Relaxed crystal structures

SrEuMgWO6 (F-43m), relaxed in r2SCAN:
{"group": "F-43m", "cell": {"a": 7.896}, "sites": [["Sr", "4a", 0, 0, 0], ["Eu", "4b", 0.5, 0.5, 0.5], ["Mg", "4c", 0.25, 0.25, 0.25], ["W", "4d", 0.75, 0.75, 0.75], ["O", "24g", 0.5072, 0.25, 0.25]]}

SrEuZr2O6 (Pmn21), relaxed in r2SCAN:
{"group": "Pmn2_1", "cell": {"a": 8.185, "b": 5.842, "c": 5.771}, "sites": [["Sr", "2a", 0, 0.7833, 0.995], ["Eu", "2a", 0, 0.2913, 0.5134], ["Zr", "4b", 0.2501, 0.7509, 0.5027], ["O", "2a", 0, 0.2288, 0.087], ["O", "2a", 0, 0.7277, 0.4241], ["O", "4b", 0.206, 0.0394, 0.7119], ["O", "4b", 0.2928, 0.4653, 0.2872]]}

EuTiO3 (I4/mcm), relaxed in r2SCAN:
{"group": "I4/mcm", "cell": {"a": 5.473, "c": 7.869}, "sites": [["Eu", "4b", 0, 0.5, 0.25], ["Ti", "4c", 0, 0, 0], ["O", "4a", 0, 0, 0.25], ["O", "8h", 0.2073, 0.7073, 0]]}

LaEuScZrO6 (Pc), relaxed in r2SCAN:
{"group": "Pn", "cell": {"a": 8.134, "b": 5.829, "c": 5.709, "beta": 90.12}, "sites": [["La", "2a", 0, 0.7977, 0.99], ["Eu", "2a", -0.0011, 0.2923, 0.5126], ["Zr", "2a", 0.2496, 0.7464, 0.5011], ["Sc", "2a", 0.749, 0.7479, 0.5009], ["O", "2a", -0.0015, 0.2186, 0.0878], ["O", "2a", -0.0003, 0.7227, 0.4016], ["O", "2a", 0.2007, 0.0361, 0.7122], ["O", "2a", 0.7955, 0.0402, 0.7128], ["O", "2a", 0.3014, 0.4527, 0.2999], ["O", "2a", 0.6976, 0.453, 0.2985]]}

EuSc2ThO6 (Pmn21), relaxed in r2SCAN:
{"group": "Pmn2_1", "cell": {"a": 8.032, "b": 5.839, "c": 5.612}, "sites": [["Th", "2a", 0, 0.8168, 0.987], ["Eu", "2a", 0, 0.2968, 0.5178], ["Sc", "4b", 0.2501, 0.7414, 0.5049], ["O", "2a", 0, 0.2054, 0.0963], ["O", "2a", 0, 0.7172, 0.3841], ["O", "4b", 0.1972, 0.0354, 0.7203], ["O", "4b", 0.31, 0.4394, 0.3187]]}

EuSc2ThO6 (Pmc21), relaxed in r2SCAN:
{"group": "Pmc2_1", "cell": {"a": 8.127, "b": 5.615, "c": 5.777}, "sites": [["Th", "2a", 0, 0.7394, 0.067], ["Eu", "2b", 0.5, 0.7565, 0.9698], ["Sc", "4c", 0.2565, 0.2438, 0.0106], ["O", "2a", 0, 0.8591, 0.4701], ["O", "2b", 0.5, 0.6692, 0.5419], ["O", "4c", 0.1787, 0.4548, 0.3025], ["O", "4c", 0.2762, 0.069, 0.6925]]}

EuYScZrO6 (P21), relaxed in r2SCAN:
{"group": "P2_1", "cell": {"a": 5.548, "b": 5.777, "c": 8.078, "beta": 90.16}, "sites": [["Y", "2a", 0.7383, 0.063, 0.0008], ["Eu", "2a", 0.7634, 0.9499, 0.4998], ["Zr", "2a", 0.2469, 0.0009, 0.249], ["Sc", "2a", 0.2465, 0.0011, 0.754], ["O", "2a", 0.8742, 0.4469, -0.0004], ["O", "2a", 0.6666, 0.5257, 0.5004], ["O", "2a", 0.4475, 0.297, 0.176], ["O", "2a", 0.4492, 0.2997, 0.823], ["O", "2a", 0.0662, 0.6877, 0.2855], ["O", "2a", 0.066, 0.686, 0.7165]]}

LaLuO3 (Pnma), relaxed in r2SCAN:
{"group": "Pnma", "cell": {"a": 6.007, "b": 8.373, "c": 5.819}, "sites": [["La", "4c", 0.049, 0.25, 0.9856], ["Lu", "4b", 0, 0, 0.5], ["O", "4c", 0.4496, 0.25, 0.1199], ["O", "8d", 0.3036, 0.0637, 0.6948]]}

LaEuScZrO6 (P21), relaxed in r2SCAN:
{"group": "P2_1", "cell": {"a": 5.711, "b": 5.815, "c": 8.152, "beta": 90.1}, "sites": [["La", "2a", 0.7422, 0.048, 0.0002], ["Eu", "2a", 0.7637, 0.9619, 0.4992], ["Zr", "2a", 0.2497, 0.0051, 0.2564], ["Sc", "2a", 0.2492, 0.0053, 0.747], ["O", "2a", 0.8444, 0.4763, -0.0011], ["O", "2a", 0.6597, 0.533, 0.4997], ["O", "2a", 0.4601, 0.2924, 0.1919], ["O", "2a", 0.4601, 0.2952, 0.8069], ["O", "2a", 0.0483, 0.7087, 0.2906], ["O", "2a", 0.0457, 0.7078, 0.7107]]}
